Relaxed crystal structures

Sr3PtBi2 (Pnma), relaxed in r2SCAN+rVV10:
{"group": "Pnma", "cell": {"a": 13.061, "b": 4.783, "c": 12.593}, "sites": [["Sr", "4c", 0.0556, 0.25, 0.1243], ["Sr", "4c", 0.2313, 0.25, 0.8002], ["Sr", "4c", 0.3856, 0.25, 0.0475], ["Pt", "4c", 0.1222, 0.25, 0.3664], ["Bi", "4c", 0.3019, 0.25, 0.4971], ["Bi", "4c", 0.4905, 0.25, 0.8051]]}

Sr2PtBi (Fm-3m), relaxed in r2SCAN+rVV10:
{"group": "Fm-3m", "cell": {"a": 7.73}, "sites": [["Sr", "8c", 0.25, 0.25, 0.25], ["Pt", "4b", 0.5, 0.5, 0.5], ["Bi", "4a", 0, 0, 0]]}

Sr3Pt2 (R-3), relaxed in r2SCAN+rVV10:
{"group": "R-3", "cell": {"a": 9.254, "c": 17.677}, "sites": [["Sr", "3a", 0, 0, 0], ["Sr", "6c", 0, 0, 0.2007], ["Sr", "18f", 0.081, 0.4022, 0.0731], ["Pt", "18f", 0.941, 0.6876, 0.1011]]}

Sr2Pt (Fm-3m), relaxed in r2SCAN+rVV10:
{"group": "Fm-3m", "cell": {"a": 7.307}, "sites": [["Sr", "8c", 0.25, 0.25, 0.25], ["Pt", "4a", 0, 0, 0]]}

Sr5PtBi3 (P63/mcm), relaxed in r2SCAN+rVV10:
{"group": "P6_3/mcm", "cell": {"a": 9.726, "c": 7.561}, "sites": [["Sr", "4d", "1/3", "2/3", 0], ["Sr", "6g", 0.2389, 0, 0.25], ["Bi", "6g", 0.5931, 0, 0.25], ["Pt", "2b", 0, 0, 0]]}

Sr5AuBi3 (P63/mcm), relaxed in r2SCAN+rVV10:
{"group": "P6_3/mcm", "cell": {"a": 9.743, "c": 7.55}, "sites": [["Sr", "4d", "1/3", "2/3", 0], ["Sr", "6g", 0.2588, 0, 0.25], ["Bi", "6g", 0.6101, 0, 0.25], ["Au", "2b", 0, 0, 0]]}

Sr8PtBi5 (I-4), relaxed in r2SCAN+rVV10:
{"group": "I-4", "cell": {"a": 9.948, "c": 10.032}, "sites": [["Sr", "8g", 0.3089, 0.0649, 0.9533], ["Sr", "8g", 0.0769, 0.8244, 0.6948], ["Pt", "2a", 0, 0, 0], ["Bi", "2d", 0, 0.5, 0.75], ["Bi", "8g", 0.3733, 0.7479, 0.8705]]}
